Relaxed surfaces of Cu3Ga5P2Se6 (I-43m)

Miller indices refer to the conventional cell with roughly a = 11.1 Å. A slab's termination, or an adsorbate's site, needn't be the most stable one. Unless it was free, the lattice is the bulk crystal's, which may come from another functional.

A (110) slab (12 Cu, 20 Ga, 8 P and 24 Se atoms), relaxed in r2SCAN+rVV10 with the first 32 atoms held:
64
Lattice="9.5765 0 0 -3.1922 9.0288 0 0 0 27.889" pbc="T T F"
Cu 7.98 1.129 11.012
Se 5.598 1.152 11.045
P 2.383 3.37 11.04
Ga 4.742 3.418 10.956
Ga 1.642 5.611 10.956
Se -0.78 5.662 11.045
Cu -1.596 7.9 11.012
Se 5.598 7.917 10.976
Ga 4.775 6.753 12.935
Cu 4.788 0 12.967
Ga 1.583 2.238 13
Se 8.737 2.255 12.971
Cu -1.596 4.514 12.967
Se 5.598 4.474 12.964
Se 2.352 6.769 12.964
Se -0.786 8.989 12.971
Se 5.604 1.148 14.889
Cu 4.788 3.386 14.922
Cu 1.596 5.643 14.922
Se -0.786 5.666 14.889
P 5.575 7.884 14.895
Ga 8.026 1.096 14.978
Se 2.406 3.403 14.959
Ga -1.642 7.933 14.978
P 2.427 0 16.877
Ga 4.828 0 16.877
Ga 1.55 2.192 16.877
P -0.809 2.289 16.877
Se 5.545 4.519 16.877
Ga -1.609 4.552 16.877
Se 2.412 6.734 16.877
Ga 4.834 6.836 16.877
P 2.35 3.324 6.944
Se 5.483 7.754 6.932
Se 5.513 1.108 6.97
Se -0.793 5.567 6.97
Cu 7.749 0.76 7.59
Ga 4.549 3.197 7.578
Ga 1.498 5.355 7.578
Cu -1.866 7.559 7.59
Ga 4.772 0.052 9.031
Ga 1.665 2.354 9.008
Ga -1.542 4.516 9.031
Ga 4.798 6.785 8.959
Se 2.356 0.023 9.056
Se -0.764 2.229 9.056
P 5.646 4.557 9.085
P 2.415 6.842 9.085
Ga 7.969 1.081 18.778
Se 2.444 3.456 18.793
Ga -1.637 7.874 18.778
P 5.567 7.873 18.831
Se 5.556 1.216 18.856
Se -0.706 5.644 18.856
Cu 4.942 3.604 19.03
Cu 1.751 5.861 19.03
Ga 1.357 1.919 20.227
Cu 7.62 4.229 20.24
Cu 1.447 8.594 20.24
Ga 4.524 6.398 20.387
Se 8.668 2.176 20.847
Se -0.838 8.898 20.847
Se 5.523 4.452 21.171
Se 2.356 6.691 21.171

A (211) slab (18 Cu, 30 Ga, 12 P and 36 Se atoms), relaxed in r2SCAN+rVV10 with the first 32 atoms held:
96
Lattice="9.5765 0 0 0 15.6383 0 0 0 26.627" pbc="T T F"
Se 2.352 0 11.629
Se 2.406 3.913 11.584
Cu 4.788 3.91 11.624
P 2.427 7.819 11.624
Ga 4.828 7.819 11.624
Se 2.406 11.725 11.584
Cu 4.788 11.729 11.624
Ga 4.775 0 11.662
Ga 8.026 5.92 12.721
Ga 8.026 9.718 12.721
Se 5.598 1.988 12.776
Cu 7.98 1.955 12.753
Se 5.604 5.832 12.772
Se 5.604 9.807 12.772
Se 5.598 13.651 12.776
Cu 7.98 13.683 12.753
Se 8.796 0 13.844
Ga 1.55 7.819 13.817
Ga 1.642 0 13.946
Ga 1.583 3.942 13.863
Se 8.737 3.913 13.88
P 8.767 7.819 13.913
Ga 1.583 11.696 13.863
Se 8.737 11.725 13.88
Ga 4.742 1.899 15.043
P 2.383 1.982 14.995
Se 2.406 5.901 15.027
Cu 4.788 5.864 15.01
Se 2.406 9.737 15.027
Cu 4.788 9.774 15.01
P 2.383 13.656 14.995
Ga 4.742 13.74 15.043
Se 8.635 2.819 7.009
Se 8.54 7.819 6.979
Se 8.635 12.82 7.009
P 8.869 0 7.146
Cu 0.992 3.85 7.673
Ga 1.145 7.819 7.659
Cu 0.992 11.788 7.673
Se 2.584 2.051 7.876
Se 2.584 13.587 7.876
Se 2.267 5.763 8.165
Se 2.267 9.875 8.165
Ga 1.28 0 8.421
Cu 4.515 5.821 8.735
Cu 4.515 9.817 8.735
Ga 4.719 1.944 8.758
Ga 4.719 13.694 8.758
Ga 8.217 3.751 9.192
Ga 8.217 11.888 9.192
Ga 8.047 0 9.314
Se 5.558 7.819 9.264
Ga 8.02 7.819 9.342
Se 5.713 3.955 9.361
Se 5.713 11.683 9.361
P 5.678 0 9.494
Cu 1.692 1.89 10.239
Cu 1.692 13.749 10.239
P 8.737 5.817 10.414
P 8.737 9.821 10.414
Se 8.868 1.899 10.597
Ga 1.506 5.913 10.592
Ga 1.506 9.725 10.592
Se 8.868 13.739 10.597
Ga 7.965 0 16.137
Se 5.526 3.895 16.13
Cu 7.89 3.923 16.146
Ga 7.905 7.819 16.136
Se 5.526 11.743 16.13
Cu 7.89 11.715 16.146
P 5.586 0 16.168
Se 5.495 7.819 16.195
Se 8.9 1.993 17.123
Se 8.9 13.646 17.123
Se 8.788 5.827 17.23
Se 8.788 9.811 17.23
Ga 1.8 1.854 17.322
Cu 1.659 5.902 17.337
Cu 1.659 9.736 17.337
Ga 1.8 13.784 17.322
Ga 4.643 0 18.419
Se 2.264 3.899 18.478
Ga 4.68 3.942 18.498
Se 2.264 11.739 18.478
Ga 4.68 11.696 18.498
P 2.332 0 18.566
Se 2.215 7.819 18.566
Cu 7.373 1.921 18.747
Ga 4.557 7.819 18.73
Cu 7.373 13.718 18.747
Ga 7.328 6.594 19.01
Ga 7.328 9.044 19.01
Se 5.384 1.93 19.744
Se 5.384 13.708 19.744
P 5.356 5.795 19.75
P 5.356 9.843 19.75

A (321) slab (24 Cu, 40 Ga, 16 P and 48 Se atoms), relaxed in r2SCAN+rVV10 with the first 48 atoms held:
128
Lattice="9.5765 0 0 -3.1922 23.8879 0 0 0 25.3286" pbc="T T F"
Ga 1.55 14.942 10.743
Se 5.598 2.997 10.768
Cu 7.98 2.986 10.807
Ga 4.742 8.897 10.828
P 2.383 8.988 10.796
P -0.809 14.924 10.837
Cu -1.596 20.902 10.807
Se 5.598 20.865 10.823
Cu 1.596 0.853 11.545
P 5.62 6.825 11.545
Ga 8.02 6.825 11.545
Cu 4.788 12.797 11.545
Ga 1.583 18.741 11.521
Se -0.84 18.766 11.543
Se 8.79 0.881 11.574
Se 2.406 12.83 11.569
Se 5.598 10.668 12.244
Se -0.78 22.615 12.247
Se 8.796 4.656 12.297
Ga 1.642 4.753 12.263
Cu 7.98 10.664 12.284
Se 2.406 16.597 12.294
Cu 4.788 16.636 12.284
Ga 1.642 22.596 12.348
Se 2.352 2.563 13.022
Ga 4.775 2.595 13.011
Ga 1.642 8.482 12.981
Se -0.78 8.56 13.048
Se 5.545 14.503 13.027
P 2.383 20.452 13.003
Ga -1.609 14.496 13.06
Ga 4.742 20.524 13.066
Ga 4.742 6.411 13.698
Se 5.598 18.354 13.723
Ga 7.935 0.365 13.783
P 5.575 0.456 13.752
P 2.383 6.393 13.793
Se -0.786 12.334 13.779
Cu 1.596 12.371 13.762
Cu -1.596 18.342 13.762
Se 5.598 4.298 14.524
Cu 7.98 4.266 14.501
Se 2.352 10.234 14.498
Ga 4.775 10.209 14.476
Se -0.786 16.237 14.53
Cu 1.596 16.21 14.501
Ga -1.556 22.182 14.501
P 5.62 22.182 14.501
Se 5.595 1.931 6.818
Se 5.49 19.64 6.752
P -0.892 13.946 6.939
Se 2.248 7.678 7.05
Ga 1.187 13.583 7.558
Ga 7.573 1.346 7.709
Se 5.417 5.37 7.747
Ga 4.456 7.529 7.703
Se 2.238 11.441 7.684
P -0.935 17.35 7.706
Ga -2.046 19.413 7.682
P 5.346 23.167 7.844
Ga 1.254 17.442 8.33
Se 8.757 3.394 8.428
Cu 7.627 5.431 8.403
Cu 4.419 11.53 8.387
Se 5.575 9.474 8.55
P 2.417 15.386 8.539
Se -0.808 21.392 8.471
Ga -2.068 23.403 8.471
Cu 5.106 1.357 9.028
Cu 5.066 19.326 9.028
Cu 7.831 9.368 9.123
Ga -1.395 13.438 9.091
Ga 1.39 3.282 9.176
Ga 4.667 15.334 9.171
Cu 1.385 21.185 9.166
Se 2.569 1.246 9.277
Se -0.81 7.259 9.255
Ga 1.621 7.299 9.324
Se 5.688 13.222 9.302
Se 2.551 19.198 9.27
Ga 1.601 11.122 10.016
Ga -1.464 16.984 9.977
Ga 4.775 5.146 10.111
P 2.393 5.166 10.08
Se -0.817 11.222 10.082
Se 5.666 17.222 10.116
Ga 4.743 22.99 10.114
Se 2.321 23.112 10.07
Se 8.879 2.133 15.226
Cu 8.088 8.005 15.194
Se 5.63 8.08 15.18
Se 2.428 14.099 15.182
Se -0.713 20.041 15.228
Ga 1.743 20.232 15.273
Cu 1.754 2.38 15.369
Ga 4.875 14.099 15.406
Se 2.551 0.123 15.843
Se 2.495 17.985 15.843
Se -0.642 5.832 16.017
P 5.457 11.85 15.986
Ga 1.806 23.788 16.017
Ga 1.828 6.009 16.141
Ga 7.818 11.862 16.102
Ga 4.985 17.798 16.079
Ga 4.722 21.607 16.653
Cu 1.417 9.758 16.786
Ga -1.718 15.55 16.784
Cu 4.845 4.288 16.855
Se -0.982 9.621 16.948
P 5.514 15.694 16.931
P 2.406 21.728 16.898
Se 2.499 3.912 16.983
Ga 1.244 13.122 17.008
Ga 7.741 1.215 17.128
Cu -1.584 18.968 17.124
Cu 0.813 17.661 17.307
Ga 7.491 7.224 17.372
Cu 4.552 8.011 17.414
Cu -2.133 23.565 17.436
Se 5.533 1.835 17.469
Ga 4.302 10.404 17.633
P -0.938 13.45 17.598
Se 5.699 19.583 17.555
Se 2.234 7.742 17.709
Se 5.674 6.078 18.29
Se 2.222 11.451 18.359
Se 5.447 23.321 18.4
Se -1.012 17.16 18.471
